Relaxed structures: I-4 ZnIn2Se4(100) on P-4m2 AlInP2(100) [zincblende (110)]

1 cell of ZnIn2Se4(100) on 3 of AlInP2(100), with [010] along [001]; the film is strained by +3.9% and −0.3% in the plane and −1.8% along its normal. The learned potential PET-MAD placed the film on the substrate, for up to three pairs of terminations. DFT then relaxed up to 6 Å on each side of the interface, with the rest of the substrate held and the rest of the film rigid, and the same atoms of each slab alone.

The interface (15 Al, 31 In, 30 P, 32 Se and 8 Zn atoms), relaxed in r2SCAN+rVV10:
116
Lattice="0 5.688 0 -11.9988 0 0 0 0 56" pbc="T T F"
P -10.004 3.938 6.977
P -6.004 3.938 6.977
P -2.005 3.938 6.977
In -8.005 5.266 7.559
In -4.005 5.266 7.559
In -0.006 5.266 7.559
P -8 1.528 9.115
P -4 1.528 9.115
P 0 1.528 9.115
Al -9.998 2.82 9.065
Al -5.999 2.82 9.065
Al -1.999 2.82 9.065
P -9.998 4.105 11.108
P -5.998 4.105 11.108
P -1.999 4.105 11.108
In -11.997 5.67 11.155
In -7.997 5.67 11.155
In -3.997 5.67 11.155
P -7.999 1.55 13.123
P -4 1.55 13.123
P 0 1.55 13.123
Al -9.999 2.844 13.123
Al -5.999 2.844 13.123
Al -2 2.844 13.123
In -7.999 0 15.123
In -4 0 15.123
In 0 0 15.123
P -9.999 4.138 15.123
P -5.999 4.138 15.123
P -2 4.138 15.123
P -7.999 1.55 17.123
P -4 1.55 17.123
P 0 1.55 17.123
Al -9.999 2.844 17.123
Al -5.999 2.844 17.123
Al -2 2.844 17.123
In -7.999 0 19.122
In -4 0 19.122
In 0 0 19.122
P -9.999 4.138 19.122
P -5.999 4.138 19.122
P -2 4.138 19.122
P -4.009 1.541 21.127
Al -9.966 2.826 21.108
Al -6.01 2.83 21.085
Al -2.01 2.821 21.073
P -11.977 1.541 21.164
P -7.998 1.498 21.201
P -5.981 4.172 23.018
P -2.043 4.206 22.967
P -9.944 4.131 23.131
In -11.991 5.605 23.137
In -4.04 0.093 23.232
In -7.932 0.041 23.338
Al -10 2.545 24.839
Al -2.07 2.743 24.77
Al -5.857 2.9 24.988
P -0.047 1.44 25.195
P -3.954 1.509 25.294
P -7.917 1.677 25.403
Se -5.864 4.765 26.522
Se -1.727 3.819 26.856
Zn -7.154 0.972 27.561
In -1.027 1.265 27.661
In -3.998 4.053 28.079
Se -8.626 5.29 28.959
Se -11.351 2.716 29.116
Se -5.532 2.156 29.166
Se -2.531 0.069 29.521
In -6.99 3.891 30.481
Zn -0.942 4.085 30.511
In -9.953 1.128 30.611
Se -2.482 2.584 31.774
Se -5.452 5.517 31.866
Se -11.405 5.212 32.047
Se -8.522 2.642 32.166
In -0.974 1.137 33.359
Zn -6.953 1.156 33.364
In -3.963 3.985 33.38
Se -8.508 5.367 34.576
Se -11.418 2.733 34.703
Se -5.405 2.368 34.849
Se -2.523 5.486 34.967
In -9.962 1.141 36.182
In -6.973 3.982 36.161
Zn -0.954 4 36.165
Se -2.508 2.523 37.378
Se -5.418 5.577 37.505
Se -11.405 5.212 37.65
Se -8.522 2.642 37.769
In -0.974 1.137 38.962
Zn -6.953 1.156 38.966
In -3.963 3.985 38.983
Se -8.508 5.367 40.179
Se -11.418 2.733 40.306
Se -5.405 2.368 40.452
Se -2.523 5.486 40.57
In -9.962 1.141 41.784
In -6.973 3.982 41.763
Zn -0.954 4 41.768
Se -2.508 2.523 42.981
Se -5.418 5.577 43.108
Se -11.405 5.212 43.253
Se -8.522 2.642 43.371
Zn -6.932 1.137 44.557
In -0.979 1.151 44.562
In -3.95 4 44.591
Se -8.601 5.51 45.784
Se -11.339 2.661 45.871
Se -5.41 2.393 46.09
Se -2.495 5.458 46.203
In -7.479 3.62 47.033
Zn -0.527 4.32 47.114
In -10.094 1.12 47.669
Se -8.415 2.509 49.044
Se -11.613 5.318 48.991

The strained slab of I-4 ZnIn2Se4(100) alone (16 In, 32 Se and 8 Zn atoms), relaxed in r2SCAN+rVV10:
56
Lattice="0 5.688 0 -11.9988 0 0 0 0 36" pbc="T T F"
Se -2.387 2.639 6.532
Se -5.61 5.495 6.585
In -4.08 4.009 7.886
Zn -6.484 0.818 8.473
In -1.483 1.5 8.539
Se -8.481 5.384 9.366
Se -11.394 2.711 9.484
Se -5.303 2.479 9.719
Se -2.592 5.305 9.793
In -9.938 1.128 11.001
In -6.973 3.982 10.989
Zn -0.902 3.999 10.996
Se -2.487 2.511 12.204
Se -5.411 5.589 12.336
Se -11.393 5.213 12.473
Se -8.51 2.643 12.591
In -0.962 1.139 13.785
Zn -6.941 1.158 13.789
In -3.951 3.987 13.806
Se -8.495 5.368 15.002
Se -11.406 2.734 15.129
Se -5.393 2.369 15.275
Se -2.511 5.487 15.393
In -9.95 1.143 16.608
In -6.961 3.983 16.587
Zn -0.942 4.002 16.591
Se -2.496 2.524 17.804
Se -5.406 5.578 17.931
Se -11.393 5.213 18.076
Se -8.51 2.643 18.194
In -0.962 1.139 19.388
Zn -6.941 1.158 19.392
In -3.951 3.987 19.409
Se -8.495 5.368 20.605
Se -11.406 2.734 20.732
Se -5.393 2.369 20.877
Se -2.511 5.487 20.996
In -9.95 1.143 22.21
In -6.961 3.983 22.189
Zn -0.942 4.002 22.194
Se -2.496 2.524 23.406
Se -5.406 5.578 23.533
Se -11.393 5.213 23.679
Se -8.51 2.643 23.797
Zn -6.92 1.138 24.982
In -0.967 1.152 24.988
In -3.938 4.001 25.017
Se -8.589 5.512 26.21
Se -11.327 2.662 26.297
Se -5.398 2.395 26.515
Se -2.483 5.46 26.629
In -7.467 3.622 27.458
Zn -0.515 4.322 27.54
In -10.082 1.121 28.095
Se -11.601 5.32 29.416
Se -8.403 2.51 29.47

The interface (15 Al, 31 In, 30 P, 32 Se and 8 Zn atoms), relaxed in r2SCAN+rVV10:
116
Lattice="0 5.688 0 -11.9988 0 0 0 0 56" pbc="T T F"
P -8.002 1.447 6.69
P -4.002 1.447 6.69
P -0.003 1.447 6.69
Al -10.001 2.474 7.364
Al -6.002 2.474 7.364
Al -2.002 2.474 7.364
In -11.997 0.021 8.815
In -7.998 0.021 8.815
In -3.998 0.021 8.815
P -9.999 4.163 8.982
P -5.999 4.163 8.982
P -2 4.163 8.982
P -7.998 1.526 10.902
P -3.999 1.526 10.902
P 0.001 1.526 10.902
Al -9.998 2.829 10.959
Al -5.998 2.829 10.959
Al -1.999 2.829 10.959
In -7.999 0 12.931
In -4 0 12.931
In 0 0 12.931
P -9.999 4.138 12.931
P -5.999 4.138 12.931
P -2 4.138 12.931
P -7.999 1.55 14.93
P -4 1.55 14.93
P 0 1.55 14.93
Al -9.999 2.844 14.93
Al -5.999 2.844 14.93
Al -2 2.844 14.93
In -7.999 0 16.93
In -4 0 16.93
In 0 0 16.93
P -9.999 4.138 16.93
P -5.999 4.138 16.93
P -2 4.138 16.93
P -7.999 1.55 18.93
P -4 1.55 18.93
P 0 1.55 18.93
Al -9.999 2.844 18.93
Al -5.999 2.844 18.93
Al -2 2.844 18.93
P -10.003 4.142 20.918
P -6.004 4.128 20.925
P -1.992 4.144 20.929
In -8.002 5.685 20.912
In -4.007 5.68 20.923
In -11.99 0.019 20.962
P -3.996 1.547 22.934
P -8.024 1.554 22.927
Al -6.01 2.836 22.939
Al -1.996 2.828 22.91
P -11.979 1.584 22.985
Al -10.004 2.911 22.961
In -8.015 5.306 24.507
P -1.975 4.35 24.764
In -4.22 5.534 24.778
In -11.764 0.021 24.955
P -6.053 3.902 25.016
P -9.988 3.938 25.069
Se -1.471 3.138 26.623
Se -5.187 1.171 26.845
In -0.168 5.472 27.779
In -3.356 2.305 28.203
Zn -6.039 5.334 28.434
Se -7.976 0.886 29.225
Se -10.851 3.626 29.311
Se -1.847 0.778 29.644
Se -4.748 3.881 29.759
Zn -0.362 2.366 30.8
In -6.486 2.283 30.877
In -9.466 5.139 30.867
Se -1.94 3.806 32.068
Se -4.859 0.735 32.194
Se -10.846 1.119 32.332
Se -7.964 3.689 32.45
Zn -6.395 5.174 33.648
In -0.416 5.193 33.644
In -3.405 2.345 33.665
Se -7.949 0.964 34.861
Se -10.86 3.598 34.988
Se -4.847 3.963 35.134
Se -1.965 0.845 35.252
In -6.415 2.349 36.446
Zn -0.396 2.33 36.45
In -9.404 5.189 36.467
Se -1.95 3.808 37.663
Se -4.86 0.753 37.79
Se -10.846 1.119 37.935
Se -7.964 3.689 38.053
In -0.416 5.193 39.247
In -3.405 2.345 39.268
Zn -6.395 5.174 39.251
Se -7.949 0.964 40.464
Se -10.86 3.598 40.591
Se -4.847 3.963 40.736
Se -1.965 0.845 40.855
In -6.415 2.349 42.048
Zn -0.396 2.33 42.053
In -9.404 5.189 42.069
Se -1.95 3.808 43.265
Se -4.86 0.753 43.392
Se -10.846 1.119 43.538
Se -7.964 3.689 43.656
Zn -6.373 5.194 44.841
In -0.421 5.18 44.847
In -3.392 2.331 44.876
Se -8.043 0.82 46.069
Se -10.781 3.67 46.156
Se -4.852 3.937 46.374
Se -1.937 0.872 46.488
In -6.921 2.71 47.317
Zn -11.967 2.01 47.399
In -9.536 5.21 47.954
Se -11.055 1.012 49.275
Se -7.857 3.822 49.329
